Relaxed point defects in MgAl2O4 (Fd-3m)

Each is one defect in a periodic cell, named by the atoms that it adds and removes. Nearby atoms may have rearranged, and its site needn't be the most stable one. Unless it was free, the lattice is the bulk crystal's, which may come from another functional.

One O vacancy (Al32Mg16O63), relaxed in r2SCAN:
111
Lattice="-8.0846 8.0846 0 0 -8.0846 -8.0846 -8.0846 0 8.0846" pbc="T T T"
Al -2.013 -6.067 -8.081
Al -6.067 -2.013 -8.081
O -2.132 -6.172 -6.172
O -6.172 -2.132 -6.172
Al -2.013 -8.081 -6.067
Al -4.041 -6.063 -6.063
Al -6.063 -4.041 -6.063
Al -8.081 -2.013 -6.067
O -4.151 -4.151 -5.952
O -8.183 -0.099 -5.957
Mg -1.01 -5.054 -5.054
Mg -5.054 -1.01 -5.054
O -4.151 -5.952 -4.151
O -5.952 -4.151 -4.151
O -8.199 -1.915 -4.154
O -9.999 -0.114 -4.154
Al -6.063 -6.063 -4.041
Al -4.041 -4.041 -4.041
Al -2.02 -2.02 -4.04
Al -8.09 -0.005 -4.044
Al -6.074 2.01 -4.049
O -2.129 -3.931 -3.931
O -3.931 -2.129 -3.931
O -6.179 0.1 -3.928
O -7.985 1.905 -3.928
Mg -7.075 -3.032 -3.032
Mg -11.117 1.01 -3.032
O -6.172 -6.172 -2.132
O -3.931 -3.931 -2.129
O -10.222 -2.138 -2.138
O -2.127 -2.127 -2.127
O -7.977 0.107 -2.129
O -6.174 1.91 -2.136
Al -6.067 -8.081 -2.013
Al -8.081 -6.067 -2.013
Al -2.02 -4.04 -2.02
Al -4.04 -2.02 -2.02
Al -6.066 -0.002 -2.018
Al -8.086 2.019 -2.018
O -8.199 -4.154 -1.915
O -5.954 -1.911 -1.911
O -12.238 -0.114 -1.915
O -4.154 -0.108 -1.911
O -9.996 2.131 -1.911
O -8.193 3.931 -1.911
Mg -5.054 -5.054 -1.01
Mg -9.101 -1.016 -1.016
Mg -1.002 -1.002 -1.002
Mg -5.056 3.029 -1.007
O -8.183 -5.957 -0.099
O -9.999 -4.154 -0.114
O -12.238 -1.915 -0.114
O -4.154 -1.911 -0.108
O -14.042 -0.099 -0.099
O -5.954 -0.109 -0.109
O -8.193 2.131 -0.109
O -9.996 3.931 -0.108
Al -8.09 -4.044 -0.005
Al -6.066 -2.018 -0.002
Al -12.128 -0.005 -0.005
Al -4.041 0.002 0.002
Al -10.102 2.019 -0.002
Al -8.083 4.044 0.002
O -6.179 -3.928 0.1
O -7.977 -2.129 0.107
O -10.214 0.107 0.107
O -2.134 0.11 0.11
O -12.013 1.905 0.1
O -3.931 1.912 0.111
O -6.173 4.153 0.111
O -7.974 5.951 0.11
Mg -11.117 -3.032 1.01
Mg -7.073 1.012 1.012
Mg -11.119 5.051 1.009
Mg -15.06 1.109 1.109
O -7.985 -3.928 1.905
O -6.174 -2.136 1.91
O -12.013 0.1 1.905
O -3.931 0.111 1.912
O -10.22 1.91 1.91
O -7.974 4.153 1.912
Al -6.074 -4.049 2.01
Al -8.086 -2.018 2.019
Al -10.102 -0.002 2.019
Al -12.134 2.01 2.01
O -9.996 -1.911 2.131
O -8.193 -0.109 2.131
O -5.953 2.132 2.132
O -12.256 3.913 2.12
O -9.995 6.174 2.127
Mg -5.056 -1.007 3.029
Mg -9.092 3.029 3.029
O -8.193 -1.911 3.931
O -9.996 -0.108 3.931
O -12.256 2.12 3.913
O -14.049 3.913 3.913
Al -8.083 0.002 4.044
Al -12.133 4.036 4.036
Al -10.11 6.06 4.036
O -10.225 4.143 4.143
O -12.026 5.944 4.143
O -6.173 0.111 4.153
O -7.974 1.912 4.153
Mg -11.119 1.009 5.051
Mg -15.16 5.051 5.051
O -12.026 4.143 5.944
O -7.974 0.11 5.951
Al -10.11 4.036 6.06
Al -12.133 6.06 6.06
O -9.995 2.127 6.174
O -14.043 6.174 6.174
